Relaxed structures: Gd3Si5 on Si(110), with segregated S

The contact is strained to fit the semiconductor's face, in one or more orientations, and the learned potential PET-MAD chose the terminations. DFT then relaxed each cell, with the semiconductor's middle held.

A periodic cell with two interfaces (Gd24S4Si142), relaxed in r2SCAN:
170
Lattice="7.6929 0 0 0 10.8794 0 3.7782 5.4556 41.1855" pbc="T T T"
Si 1.923 2.72 0
Si 5.77 2.72 0
Si 0 4.08 0
Si 3.846 4.08 0
Si 1.923 8.159 0
Si 5.77 8.159 0
Si 0 9.519 0
Si 3.846 9.519 0
Si 1.923 1.36 1.923
Si 5.77 1.36 1.923
Si 3.846 5.44 1.923
Si 7.693 5.44 1.923
Si 1.923 6.8 1.923
Si 5.77 6.8 1.923
Si 3.846 10.879 1.923
Si 7.693 10.879 1.923
Si 1.923 2.72 3.846
Si 5.77 2.72 3.846
Si 3.846 4.08 3.846
Si 7.693 4.08 3.846
Si 1.923 8.159 3.846
Si 5.77 8.159 3.846
Si 3.846 9.519 3.846
Si 7.693 9.519 3.846
Si 1.914 1.358 5.76
Si 5.759 1.352 5.764
Si 3.84 5.436 5.785
Si 7.686 5.439 5.764
Si 1.917 6.808 5.779
Si 5.763 6.804 5.781
Si 3.837 10.879 5.78
Si 7.684 10.878 5.783
Si 1.9 2.694 7.689
Si 5.75 2.686 7.698
Si 3.829 4.05 7.703
Si 7.664 4.058 7.665
Si 1.916 8.19 7.697
Si 5.756 8.195 7.697
Si 3.838 9.548 7.733
Si 7.682 9.548 7.738
Si 1.924 1.353 9.625
Si 7.656 5.434 9.553
Si 3.8 5.474 9.589
Si 1.872 6.789 9.571
Si 5.737 6.799 9.586
Si 5.755 1.37 9.665
Si 3.83 10.857 9.716
Si 7.68 10.886 9.707
Si 1.876 2.739 11.48
Si 5.836 2.908 11.459
Si 3.796 4.134 11.509
Si 7.775 4.288 11.568
Si 5.733 8.085 11.577
Si 3.711 9.41 11.627
Si 7.732 9.384 11.568
Si 1.857 7.878 11.665
S 5.655 12.561 13.252
Si 5.668 6.7 13.545
Si 3.717 5.46 13.583
Si 2.905 10.429 13.702
Si 8.67 9.164 13.914
Gd 3.19 2.506 14.037
Gd 8.552 6.001 13.974
Gd 5.884 9.859 13.985
S 8.159 3.072 14.252
Gd 3.376 7.944 15.646
Gd 6.005 4.16 15.654
Si 6.337 7.3 15.743
Gd 8.467 11.581 15.835
Si 3.212 4.997 15.948
Si 3.765 10.915 15.886
Si 8.985 3.757 16.097
Si 8.245 8.628 16.227
Si 5.672 12.202 16.506
Si 5.177 6.443 17.662
Gd 5.784 9.543 17.741
Si 2.488 10.01 17.732
Gd 3.241 2.377 17.776
Si 7.669 2.834 17.842
Gd 8.341 6.041 17.757
Si 3.097 5.015 19.247
Si 5.678 12.247 19.153
Si 8.202 8.605 19.257
Si 3.755 10.885 19.636
Si 8.903 3.658 19.689
Si 6.305 7.246 19.653
Gd 3.386 7.919 19.749
Gd 5.955 4.308 19.799
Gd 8.522 11.547 19.768
Gd 8.519 6.109 21.411
Gd 5.954 9.747 21.379
Gd 3.385 13.36 21.431
Si 3.751 5.445 21.546
Si 8.903 9.098 21.493
Si 6.305 12.687 21.526
Si 8.2 3.167 21.924
Si 3.096 10.456 21.937
Si 5.672 6.808 22.025
Si 7.662 8.276 23.338
Gd 5.78 4.104 23.439
Si 2.478 4.571 23.449
Gd 3.232 7.82 23.406
Gd 8.336 11.483 23.424
Si 5.173 11.888 23.515
Si 5.664 6.765 24.671
Si 8.232 14.064 24.968
Si 8.968 9.198 25.087
Si 3.193 10.44 25.223
Si 3.754 5.481 25.293
Gd 8.458 6.143 25.346
Si 6.322 12.741 25.442
Gd 5.985 9.603 25.523
Gd 3.365 13.386 25.532
S 8.135 8.518 26.93
Gd 5.864 4.429 27.197
Gd 3.164 7.955 27.152
Gd 8.529 11.447 27.207
Si 8.647 3.727 27.278
Si 2.882 4.995 27.475
Si 3.694 10.911 27.591
Si 5.644 12.154 27.642
S 5.626 7.134 27.932
Si 9.506 13.346 29.522
Si 3.673 3.99 29.558
Si 7.688 3.971 29.622
Si 7.729 9.745 29.615
Si 5.694 13.543 29.61
Si 9.524 8.196 29.703
Si 5.791 8.363 29.723
Si 3.752 9.593 29.67
Si 3.783 5.437 31.469
Si 7.63 5.468 31.482
Si 5.705 6.83 31.522
Si 9.569 6.813 31.56
Si 3.75 10.931 31.593
Si 7.606 10.891 31.629
Si 9.514 12.246 31.61
Si 5.688 12.257 31.599
Si 7.627 15.007 33.447
Si 5.694 8.146 33.489
Si 9.538 8.153 33.496
Si 3.774 9.51 33.482
Si 7.609 9.517 33.52
Si 9.553 13.647 33.487
Si 5.701 13.654 33.488
Si 3.782 15.006 33.451
Si 3.775 5.456 35.405
Si 7.624 5.455 35.404
Si 5.697 6.809 35.421
Si 9.546 6.815 35.425
Si 3.779 10.894 35.401
Si 7.625 10.896 35.422
Si 5.702 12.262 35.403
Si 9.55 12.265 35.405
Si 5.701 8.175 37.339
Si 9.548 8.175 37.339
Si 3.778 9.535 37.339
Si 7.625 9.535 37.339
Si 5.701 13.615 37.339
Si 9.548 13.615 37.339
Si 3.778 14.975 37.339
Si 7.625 14.975 37.339
Si 3.778 5.456 39.262
Si 7.625 5.456 39.262
Si 5.701 6.816 39.262
Si 9.548 6.816 39.262
Si 3.778 10.895 39.262
Si 7.625 10.895 39.262
Si 5.701 12.255 39.262
Si 9.548 12.255 39.262
